Relaxed structures from a DFT study of interstitial H near the interface of SiO2 on Si(001) (model 2)

They can include metastable forms and reference structures, such as a clean host or a free molecule. Learned potentials proposed many of the starting structures, and made any amorphous part.

A periodic cell (H7O84Si167, net moment 1 μB), relaxed in r2SCAN:
258
Lattice="12.1738 0 0 0 12.1738 0 0.0833 -0.0539 29.9199" pbc="T T T"
H 12.121 8.185 0.05
Si 9.066 6.951 0.2
Si 7.021 10.746 0.534
O 7.846 7.934 0.649
Si 4.094 5.243 0.658
Si 0.928 0.406 0.811
O 8.601 5.577 0.921
H 3.518 1.226 1.109
Si 10.054 3.009 1.085
O 3.842 6.792 1.051
Si 11.161 7.757 1.083
O 2.037 11.419 1.135
Si 4.903 1.757 1.213
Si 0.017 4.097 1.214
Si 10.902 11.643 1.253
Si 7.308 8.837 1.93
O 2.976 9.094 1.88
Si 6.137 0.051 2.207
Si 8.726 4.591 2.224
Si 1.125 2.333 2.291
Si 4.721 3.756 2.362
Si 3.529 7.644 2.409
Si 2.505 10.56 2.447
Si 9.912 1.149 2.476
Si 12.049 6.069 2.456
Si 10.986 9.654 2.46
Si 6.723 4.274 3.521
Si 5.579 7.994 3.496
Si 7.92 0.659 3.629
Si 9.022 9.182 3.611
Si 4.343 11.493 3.611
Si 2.945 3 3.678
Si 1.787 6.669 3.705
Si 10.268 5.46 3.812
Si 0.63 10.219 3.821
Si 11.639 1.81 3.868
Si 6.119 6.122 4.891
Si 3.665 1.16 4.974
Si 7.287 2.479 4.974
Si 9.63 7.348 5.039
Si 4.932 9.707 5.007
Si 8.479 10.986 5.007
Si 10.965 3.657 5.147
Si 2.379 4.828 5.056
Si 0.043 12.103 5.12
Si 1.215 8.428 5.163
Si 5.475 1.825 6.346
Si 4.281 5.473 6.308
Si 1.882 0.556 6.421
Si 9.093 3.046 6.396
Si 7.847 6.701 6.399
Si 11.495 7.886 6.427
Si 3.099 9.086 6.397
Si 6.695 10.355 6.399
Si 10.328 11.529 6.384
Si 0.601 4.257 6.495
Si 6.081 0.005 7.734
Si 9.7 1.193 7.705
Si 4.871 3.652 7.715
Si 3.676 7.267 7.745
Si 1.235 2.381 7.783
Si 8.492 4.872 7.76
Si 12.138 6.09 7.814
Si 7.274 8.528 7.765
Si 10.928 9.726 7.778
Si 2.481 10.911 7.77
Si 7.914 0.58 9.093
Si 3.057 3.027 9.121
Si 6.681 4.244 9.124
Si 10.312 5.476 9.149
Si 1.83 6.706 9.121
Si 5.462 7.912 9.132
Si 9.101 9.12 9.125
Si 0.625 10.311 9.104
Si 4.286 11.563 9.12
Si 11.478 1.746 9.183
H 10.32 1.08 10.148
Si 3.68 1.198 10.494
Si 7.302 2.387 10.459
Si 10.942 3.64 10.478
Si 2.446 4.869 10.459
Si 6.101 6.096 10.476
Si 9.723 7.322 10.494
Si 1.227 8.524 10.513
Si 4.875 9.753 10.493
Si 8.537 10.951 10.486
Si 0.067 12.084 10.544
Si 9.124 2.966 11.816
Si 0.611 4.252 11.795
Si 4.278 5.478 11.818
Si 6.706 10.366 11.841
Si 1.891 0.557 11.893
Si 5.499 1.788 11.865
Si 7.911 6.725 11.856
Si 11.545 7.931 11.86
Si 3.049 9.18 11.869
Si 10.38 11.481 11.882
Si 1.251 2.434 13.142
Si 8.496 4.82 13.101
Si 12.125 6.065 13.139
Si 3.69 7.329 13.146
Si 9.723 1.129 13.204
Si 4.907 3.651 13.175
Si 7.355 8.596 13.223
Si 10.981 9.702 13.342
Si 6.041 12.121 13.264
Si 2.441 10.93 13.364
Si 1.804 6.734 14.386
Si 11.602 1.785 14.454
Si 3.086 3.031 14.5
Si 6.739 4.261 14.536
Si 10.271 5.42 14.47
Si 5.521 7.952 14.515
Si 7.88 0.511 14.596
Si 9.136 9.151 14.718
Si 0.603 10.335 14.777
Si 4.279 11.492 14.758
Si 2.546 4.974 15.693
Si 10.974 3.591 15.779
Si 6.352 6.194 15.824
Si 7.403 2.434 15.852
Si 9.402 7.1 15.884
Si 12.152 0.135 16.023
Si 3.67 1.276 15.963
Si 1.162 8.34 15.985
Si 4.865 9.56 16.123
Si 8.491 10.977 16.162
O 7.868 6.638 16.448
Si 0.614 4.471 16.952
Si 4.222 6.024 17.036
Si 11.489 7.276 17.14
Si 5.569 1.978 17.2
Si 9.354 2.596 17.187
Si 10.103 0.269 17.255
Si 1.799 0.897 17.346
Si 3.214 8.216 17.298
Si 6.753 9.947 17.549
O 12.129 5.841 17.607
O 5.317 3.323 18.084
H 2.169 11.939 18.234
O 6.027 0.838 18.255
Si 1.46 2.984 18.511
O 11.339 8.069 18.544
O 9.136 3.37 18.645
Si 4.266 4.389 18.702
O 3.003 8.526 18.904
O 2.889 3.59 19.038
Si 6.022 11.597 19.023
O 9.899 10.154 19.179
O 8.835 7.833 19.433
Si 7.281 8.379 19.355
Si 10.484 11.646 19.412
O 6.253 7.11 19.495
Si 10.242 8.634 19.562
O 4.528 11.363 19.62
O 0.471 2.904 19.794
O 12.056 11.666 19.865
O 4.872 4.924 20.103
Si 8.901 3.204 20.244
O 7.059 11.689 20.271
O 7.888 1.975 20.498
Si 2.941 8.326 20.512
H 7.058 9.191 20.574
O 9.643 0.061 20.669
Si 5.378 6.355 20.655
O 2.325 0.022 20.801
Si 8.113 0.466 21.033
O 10.309 2.876 20.963
O 8.243 4.497 20.972
O 4.071 7.259 21.001
O 1.442 7.908 20.952
O 10.97 8.658 20.994
Si 3.654 11.269 20.973
Si 11.893 2.734 21.205
O 3.248 9.733 21.226
Si 0.75 12.088 21.181
Si 12.196 7.898 21.731
O 0.16 1.29 21.782
O 11.716 6.358 21.798
O 6.313 5.995 21.937
O 4.556 11.732 22.223
O 0.131 3.835 22.295
Si 7.343 4.786 22.303
O 0.661 10.952 22.301
H 7.926 0.356 22.482
O 6.589 3.413 22.748
Si 12.016 5.273 22.945
O 0.114 8.609 23.195
O 8.254 5.223 23.577
Si 12.222 10.188 23.568
O 1.159 5.78 23.709
Si 4.593 0.014 23.767
O 4.959 1.58 23.758
O 10.712 10.737 23.786
O 10.822 5.291 24.018
Si 6.116 2.64 24.094
O 3.136 11.913 24.417
Si 9.429 4.783 24.609
O 5.705 11.399 24.62
O 9.549 3.168 24.719
O 7.332 1.842 24.824
O 8.203 10.642 24.76
O 6.321 8.88 24.947
O 0.962 10.481 24.88
O 3.243 5.21 25.009
O 5.612 6.353 24.954
Si 9.725 11.091 25.019
O 5.503 3.744 25.091
O 9.67 0.533 25.227
Si 1.659 5.396 25.182
Si 6.724 10.393 25.341
Si 8.836 1.909 25.435
Si 4.75 5.097 25.499
Si 2.386 10.972 25.489
O 0.981 3.97 25.597
Si 6.05 7.602 25.879
O 3.317 9.705 25.873
O 9.202 5.45 26.07
O 1.285 6.613 26.191
O 10.299 10.172 26.218
O 2.914 2.451 26.568
O 7.385 7.248 26.72
O 0.453 1.549 26.806
Si 1.376 2.905 26.762
O 4.86 7.908 26.93
O 2.151 11.747 26.886
O 8.769 2.229 27.016
O 6.67 10.54 26.973
O 4.731 5.163 27.116
H 3.624 2.661 27.185
Si 8.28 6.023 27.27
Si 3.731 8.996 27.279
O 12.016 8.498 27.485
Si 1.091 7.428 27.58
Si 11.124 9.869 27.563
Si 0.9 0.226 27.665
O 7.305 4.816 27.763
O 12 11.206 27.843
O 2.424 8.296 27.922
O 5.431 2.919 28.077
O 1.121 3.691 28.136
Si 5.77 4.511 28.152
O 5.502 0.295 28.258
O 4.414 10.056 28.311
Si 5.83 10.868 28.349
O 9.278 0.148 28.488
Si 8.873 1.717 28.529
O 9.159 6.589 28.513
O 0.915 6.278 28.727
O 10.001 9.781 28.756
Si 5.86 1.674 29.037
O 1.265 0.742 29.161
O 7.454 1.818 29.293
Si 1.302 4.784 29.289
O 9.875 2.643 29.394
O 5.486 5.126 29.611
Si 9.387 11.089 29.577
O 2.876 4.712 29.733

A periodic cell (H7O84Si167, net moment 1 μB), relaxed in r2SCAN:
258
Lattice="12.1738 0 0 0 12.1738 0 0.0833 -0.0539 29.9199" pbc="T T T"
H 12.118 8.188 0.051
Si 9.066 6.952 0.203
Si 7.022 10.747 0.537
Si 4.101 5.248 0.662
O 7.847 7.934 0.659
Si 0.927 0.407 0.814
O 8.602 5.575 0.918
H 3.518 1.228 1.108
Si 10.055 3.008 1.086
O 3.858 6.799 1.05
Si 11.161 7.759 1.086
O 2.036 11.42 1.14
Si 4.903 1.758 1.213
Si 0.017 4.097 1.213
Si 10.902 11.643 1.255
Si 7.31 8.842 1.936
O 2.973 9.097 1.883
Si 6.138 0.052 2.208
Si 8.727 4.591 2.223
Si 1.123 2.333 2.293
Si 4.726 3.756 2.363
Si 3.533 7.647 2.409
Si 9.913 1.15 2.478
Si 12.05 6.069 2.455
Si 10.986 9.655 2.463
Si 2.503 10.562 2.453
Si 6.729 4.271 3.523
Si 5.579 7.999 3.502
Si 7.921 0.661 3.631
Si 9.024 9.188 3.617
Si 4.344 11.494 3.611
Si 2.945 3.004 3.673
Si 1.792 6.671 3.698
Si 10.268 5.46 3.811
Si 0.627 10.223 3.829
Si 11.638 1.81 3.873
Si 6.12 6.121 4.888
Si 3.66 1.162 4.968
Si 7.299 2.481 4.981
Si 2.383 4.834 5.05
Si 9.634 7.348 5.038
Si 4.929 9.712 5.013
Si 8.484 10.993 5.014
Si 10.966 3.659 5.149
Si 0.033 12.104 5.134
Si 1.218 8.425 5.16
Si 5.47 1.837 6.333
Si 4.283 5.479 6.305
Si 1.883 0.56 6.419
Si 9.105 3.04 6.412
Si 7.848 6.697 6.393
Si 11.501 7.882 6.423
Si 3.093 9.092 6.403
Si 6.696 10.358 6.4
Si 10.318 11.537 6.412
Si 0.609 4.264 6.486
Si 6.055 0.013 7.718
Si 4.872 3.658 7.714
Si 3.671 7.269 7.745
Si 9.713 1.202 7.758
Si 1.236 2.391 7.777
Si 8.495 4.872 7.759
Si 12.138 6.085 7.815
Si 7.263 8.518 7.757
Si 10.926 9.712 7.778
Si 2.463 10.914 7.778
Si 7.862 0.621 9.078
Si 11.569 1.762 9.126
Si 3.059 3.034 9.115
Si 6.681 4.255 9.12
Si 1.827 6.71 9.122
Si 5.456 7.915 9.13
Si 9.102 9.066 9.104
Si 0.603 10.326 9.123
Si 4.274 11.57 9.119
Si 10.318 5.448 9.152
H 9.895 11.569 9.548
Si 8.642 10.972 10.408
Si 3.671 1.205 10.495
Si 7.278 2.403 10.473
Si 10.947 3.591 10.465
Si 2.441 4.872 10.458
Si 6.099 6.102 10.476
Si 9.731 7.296 10.495
Si 1.232 8.534 10.509
Si 4.886 9.764 10.486
Si 12.2 12.127 10.534
Si 9.121 2.953 11.814
Si 0.604 4.244 11.791
Si 4.275 5.481 11.817
Si 6.721 10.382 11.831
Si 1.872 0.564 11.88
Si 5.484 1.794 11.872
Si 7.914 6.722 11.855
Si 11.551 7.934 11.858
Si 3.057 9.188 11.868
Si 10.402 11.491 11.938
Si 1.256 2.438 13.144
Si 8.505 4.818 13.097
Si 12.131 6.065 13.133
Si 3.698 7.336 13.141
Si 9.713 1.138 13.23
Si 4.905 3.659 13.18
Si 7.374 8.607 13.211
Si 6.046 12.127 13.261
Si 10.999 9.698 13.36
Si 2.443 10.943 13.354
Si 1.81 6.736 14.381
Si 11.609 1.794 14.46
Si 3.086 3.037 14.506
Si 6.745 4.263 14.531
Si 10.277 5.423 14.468
Si 5.532 7.965 14.505
Si 7.873 0.515 14.609
Si 9.143 9.157 14.721
Si 0.62 10.341 14.784
Si 4.279 11.498 14.753
Si 2.549 4.981 15.696
Si 10.978 3.6 15.784
Si 6.363 6.201 15.813
Si 7.403 2.442 15.858
Si 9.409 7.104 15.88
Si 12.156 0.141 16.026
Si 3.674 1.28 15.964
Si 1.174 8.342 15.983
Si 4.872 9.566 16.118
Si 8.494 10.982 16.167
O 7.875 6.642 16.444
Si 0.617 4.482 16.957
Si 4.233 6.029 17.031
Si 11.497 7.285 17.136
Si 5.571 1.983 17.203
Si 9.357 2.603 17.19
Si 10.106 0.274 17.258
Si 1.803 0.905 17.349
Si 3.224 8.218 17.296
O 12.133 5.852 17.613
Si 6.756 9.951 17.551
O 5.319 3.324 18.09
H 2.17 11.948 18.238
O 6.033 0.841 18.255
Si 1.463 2.993 18.514
O 11.345 8.091 18.532
O 9.139 3.377 18.647
Si 4.272 4.397 18.702
O 3.013 8.528 18.901
O 2.892 3.604 19.039
Si 6.026 11.601 19.025
O 9.895 10.161 19.188
O 8.843 7.833 19.423
Si 7.29 8.382 19.353
Si 10.485 11.651 19.416
O 6.259 7.115 19.497
Si 10.246 8.64 19.558
O 4.531 11.37 19.621
O 0.476 2.91 19.798
O 12.057 11.669 19.867
O 4.877 4.932 20.103
Si 8.904 3.21 20.245
O 7.063 11.694 20.273
O 7.89 1.981 20.498
Si 2.946 8.329 20.509
H 7.075 9.195 20.573
O 9.645 0.069 20.673
Si 5.383 6.361 20.657
O 2.327 0.027 20.802
O 1.447 7.91 20.946
Si 8.115 0.473 21.035
O 10.312 2.881 20.963
O 8.247 4.503 20.975
O 4.077 7.266 21.002
O 10.976 8.657 20.989
Si 3.656 11.274 20.974
Si 11.896 2.738 21.207
O 3.248 9.738 21.223
Si 0.752 12.091 21.182
Si 12.202 7.898 21.728
O 0.161 1.294 21.783
O 11.723 6.359 21.797
O 6.316 6 21.939
O 4.557 11.734 22.225
O 0.133 3.837 22.299
Si 7.345 4.79 22.306
O 0.663 10.956 22.302
H 7.926 0.364 22.484
O 6.589 3.416 22.747
Si 12.018 5.276 22.947
O 0.12 8.611 23.191
O 8.254 5.224 23.582
Si 12.225 10.19 23.568
O 1.161 5.783 23.713
Si 4.595 0.016 23.769
O 4.961 1.583 23.758
O 10.713 10.735 23.787
O 10.822 5.296 24.016
Si 6.118 2.643 24.094
O 3.138 11.915 24.419
Si 9.431 4.785 24.612
O 5.708 11.402 24.622
O 9.553 3.171 24.722
O 7.335 1.845 24.822
O 8.204 10.642 24.762
O 6.319 8.882 24.947
O 0.964 10.482 24.88
O 3.243 5.209 25.012
O 5.609 6.355 24.954
Si 9.726 11.091 25.02
O 5.504 3.746 25.091
O 9.671 0.533 25.225
Si 1.659 5.398 25.186
Si 6.725 10.394 25.343
Si 8.839 1.91 25.435
Si 4.75 5.098 25.5
Si 2.388 10.974 25.491
O 0.978 3.972 25.601
Si 6.05 7.604 25.879
O 3.319 9.707 25.875
O 9.206 5.454 26.073
O 1.286 6.616 26.193
O 10.3 10.174 26.22
O 2.917 2.452 26.555
O 7.385 7.248 26.718
O 0.455 1.551 26.81
Si 1.381 2.906 26.762
O 4.86 7.909 26.931
O 2.152 11.748 26.887
O 8.769 2.228 27.016
O 6.671 10.539 26.975
O 4.733 5.164 27.117
H 3.628 2.652 27.174
Si 8.281 6.025 27.271
Si 3.732 8.998 27.282
O 12.017 8.499 27.488
Si 1.092 7.429 27.583
Si 11.125 9.87 27.565
Si 0.901 0.227 27.668
O 7.308 4.816 27.762
O 12.001 11.207 27.845
O 2.425 8.297 27.924
O 5.433 2.919 28.076
O 1.139 3.691 28.138
Si 5.773 4.511 28.152
O 5.504 0.295 28.258
O 4.415 10.057 28.314
Si 5.832 10.868 28.352
O 9.278 0.147 28.489
Si 8.874 1.717 28.53
O 9.156 6.595 28.515
O 0.917 6.278 28.728
O 10.002 9.782 28.757
Si 5.862 1.674 29.037
O 1.267 0.742 29.164
O 7.456 1.819 29.294
Si 1.307 4.786 29.293
O 9.877 2.643 29.394
O 5.491 5.125 29.611
Si 9.388 11.09 29.579
O 2.879 4.719 29.743

A periodic cell (H7O84Si167, net moment 1 μB), relaxed in r2SCAN:
258
Lattice="12.1738 0 0 0 12.1738 0 0.0833 -0.0539 29.9199" pbc="T T T"
H 12.114 8.182 0.05
Si 9.061 6.956 0.201
Si 7.017 10.749 0.529
O 7.841 7.938 0.649
Si 4.087 5.24 0.652
Si 0.916 0.41 0.805
O 8.594 5.581 0.918
O 3.826 6.788 1.044
H 3.508 1.216 1.087
Si 10.046 3.012 1.079
Si 11.154 7.76 1.085
O 2.022 11.42 1.128
Si 4.89 1.751 1.198
Si 0.006 4.103 1.206
Si 10.894 11.646 1.249
Si 7.301 8.843 1.927
O 2.96 9.094 1.868
Si 6.13 0.053 2.199
Si 8.718 4.592 2.219
Si 1.11 2.337 2.28
Si 4.713 3.747 2.349
Si 3.517 7.646 2.4
Si 2.493 10.561 2.438
Si 9.903 1.153 2.47
Si 12.04 6.069 2.456
Si 10.978 9.658 2.457
Si 6.716 4.261 3.506
Si 5.568 7.996 3.485
Si 7.912 0.661 3.623
Si 9.015 9.186 3.609
Si 4.332 11.494 3.596
Si 2.928 3.005 3.658
Si 1.778 6.676 3.7
Si 10.257 5.458 3.811
Si 0.621 10.223 3.82
Si 11.629 1.813 3.864
Si 3.642 1.165 4.944
Si 6.103 6.109 4.86
Si 7.29 2.478 4.975
Si 2.374 4.834 5.042
Si 9.621 7.348 5.034
Si 4.919 9.711 4.996
Si 8.472 10.992 5.003
Si 10.956 3.655 5.149
Si 0.032 12.107 5.12
Si 1.205 8.431 5.163
Si 5.445 1.84 6.306
Si 4.276 5.476 6.294
Si 1.877 0.562 6.409
Si 9.098 3.031 6.417
Si 7.826 6.675 6.364
Si 11.484 7.889 6.429
Si 3.089 9.094 6.396
Si 6.684 10.356 6.384
Si 10.317 11.537 6.391
Si 0.601 4.267 6.481
Si 6.045 0.025 7.685
Si 4.871 3.659 7.703
Si 3.664 7.267 7.735
Si 7.241 8.496 7.717
Si 9.734 1.19 7.753
Si 1.242 2.397 7.768
Si 8.49 4.871 7.756
Si 12.131 6.09 7.812
Si 10.923 9.734 7.776
Si 2.467 10.921 7.77
Si 7.855 0.627 9.033
Si 11.578 1.778 9.122
Si 3.065 3.039 9.111
Si 6.68 4.248 9.117
Si 1.821 6.712 9.117
Si 5.449 7.91 9.123
Si 9.07 9.059 9.053
Si 0.609 10.326 9.117
Si 4.281 11.573 9.115
Si 10.31 5.464 9.152
Si 8.164 10.845 10.215
Si 0.111 -0.013 10.511
Si 3.702 1.218 10.49
Si 7.3 2.396 10.465
Si 10.955 3.607 10.463
Si 2.445 4.876 10.454
Si 6.094 6.097 10.468
Si 9.714 7.321 10.495
Si 1.206 8.527 10.507
Si 4.819 9.741 10.483
H 9.488 11.13 11.165
Si 9.137 2.955 11.808
Si 0.612 4.253 11.793
Si 4.277 5.483 11.816
Si 1.916 0.586 11.888
Si 5.508 1.801 11.87
Si 7.906 6.721 11.851
Si 11.539 7.938 11.859
Si 3.012 9.175 11.871
Si 6.616 10.338 11.851
Si 10.7 11.593 12.123
Si 8.516 4.819 13.093
Si 12.138 6.074 13.137
Si 3.7 7.337 13.143
Si 1.266 2.451 13.15
Si 4.916 3.663 13.181
Si 7.373 8.599 13.218
Si 9.742 1.183 13.271
Si 6.048 12.133 13.266
Si 11.062 9.682 13.41
Si 2.449 10.946 13.359
Si 1.821 6.741 14.39
Si 11.633 1.824 14.496
Si 3.098 3.046 14.512
Si 6.758 4.266 14.53
Si 10.287 5.426 14.47
Si 5.537 7.958 14.513
Si 7.886 0.508 14.608
Si 9.153 9.171 14.715
Si 0.661 10.338 14.826
Si 4.289 11.5 14.759
Si 2.559 4.987 15.71
Si 10.997 3.627 15.816
Si 6.377 6.2 15.82
Si 7.414 2.441 15.855
Si 9.426 7.113 15.876
Si 12.171 0.148 16.045
Si 3.681 1.284 15.968
Si 1.211 8.341 16.006
Si 4.883 9.564 16.124
Si 8.506 10.985 16.174
O 7.891 6.654 16.441
Si 0.63 4.507 16.988
Si 4.255 6.024 17.043
Si 11.517 7.304 17.141
Si 5.582 1.982 17.204
Si 9.364 2.609 17.196
Si 10.116 0.279 17.267
Si 3.249 8.208 17.312
Si 1.816 0.917 17.363
O 12.156 5.88 17.647
Si 6.766 9.951 17.555
O 5.335 3.319 18.1
O 6.045 0.835 18.25
H 2.187 11.964 18.255
Si 1.478 3.003 18.529
O 11.349 8.137 18.519
O 9.131 3.376 18.653
Si 4.29 4.394 18.714
O 3.033 8.527 18.914
Si 6.033 11.6 19.028
O 2.909 3.605 19.056
O 9.875 10.172 19.216
O 8.855 7.829 19.418
Si 7.302 8.384 19.356
Si 10.483 11.659 19.428
O 6.266 7.122 19.504
Si 10.249 8.651 19.56
O 4.537 11.371 19.623
O 0.492 2.91 19.813
O 12.057 11.669 19.872
O 4.897 4.933 20.113
Si 8.906 3.212 20.253
O 7.069 11.698 20.276
O 7.889 1.988 20.514
Si 2.957 8.329 20.521
H 7.096 9.198 20.576
O 9.65 0.087 20.684
Si 5.395 6.365 20.665
O 2.33 0.024 20.804
Si 8.115 0.478 21.045
O 10.319 2.883 20.961
O 8.255 4.508 20.984
O 4.086 7.264 21.015
O 1.456 7.91 20.953
O 10.984 8.653 20.988
Si 3.662 11.276 20.976
Si 11.9 2.736 21.216
O 3.259 9.739 21.233
Si 0.755 12.089 21.186
Si 12.208 7.895 21.73
O 0.163 1.29 21.79
O 11.729 6.355 21.794
O 6.329 6.01 21.947
O 4.563 11.742 22.225
O 0.133 3.833 22.312
Si 7.351 4.795 22.313
O 0.668 10.95 22.301
H 7.923 0.362 22.492
O 6.588 3.424 22.748
Si 12.021 5.277 22.95
O 0.12 8.607 23.194
O 8.258 5.223 23.59
Si 12.227 10.186 23.567
O 1.165 5.787 23.71
Si 4.597 0.021 23.77
O 4.962 1.587 23.762
O 10.715 10.735 23.782
O 10.826 5.303 24.02
Si 6.121 2.647 24.094
O 3.138 11.918 24.416
Si 9.438 4.785 24.616
O 5.708 11.405 24.622
O 9.564 3.17 24.721
O 7.342 1.848 24.814
O 8.205 10.645 24.755
O 5.61 6.358 24.948
O 6.323 8.883 24.94
O 0.964 10.482 24.88
O 3.247 5.205 25.007
Si 9.728 11.091 25.015
O 5.511 3.748 25.096
O 9.675 0.533 25.221
Si 1.663 5.398 25.182
Si 6.728 10.395 25.338
Si 8.844 1.911 25.43
Si 4.753 5.1 25.498
Si 2.388 10.976 25.488
O 0.98 3.972 25.591
Si 6.053 7.605 25.873
O 3.32 9.708 25.87
O 9.212 5.449 26.078
O 1.292 6.614 26.191
O 10.3 10.171 26.214
O 2.91 2.456 26.571
O 7.388 7.247 26.709
O 0.45 1.55 26.798
Si 1.371 2.908 26.759
O 4.864 7.912 26.926
O 2.151 11.75 26.885
O 8.767 2.229 27.011
O 6.675 10.536 26.97
O 4.733 5.171 27.114
H 3.619 2.669 27.188
Si 8.282 6.026 27.27
Si 3.734 8.999 27.276
O 12.019 8.5 27.483
Si 1.095 7.431 27.579
Si 11.124 9.869 27.56
Si 0.897 0.229 27.66
O 7.307 4.819 27.764
O 11.999 11.208 27.838
O 2.427 8.299 27.919
O 5.43 2.924 28.071
O 1.106 3.695 28.13
O 5.506 0.298 28.242
Si 5.771 4.516 28.151
O 4.416 10.06 28.308
Si 5.832 10.871 28.344
O 9.273 0.147 28.481
Si 8.869 1.717 28.524
O 9.156 6.598 28.514
O 0.918 6.283 28.726
O 10 9.782 28.751
Si 5.858 1.675 29.027
O 1.257 0.747 29.156
O 7.451 1.82 29.288
Si 1.297 4.786 29.285
O 9.872 2.643 29.387
O 5.483 5.13 29.609
Si 9.383 11.09 29.571
O 2.873 4.704 29.722
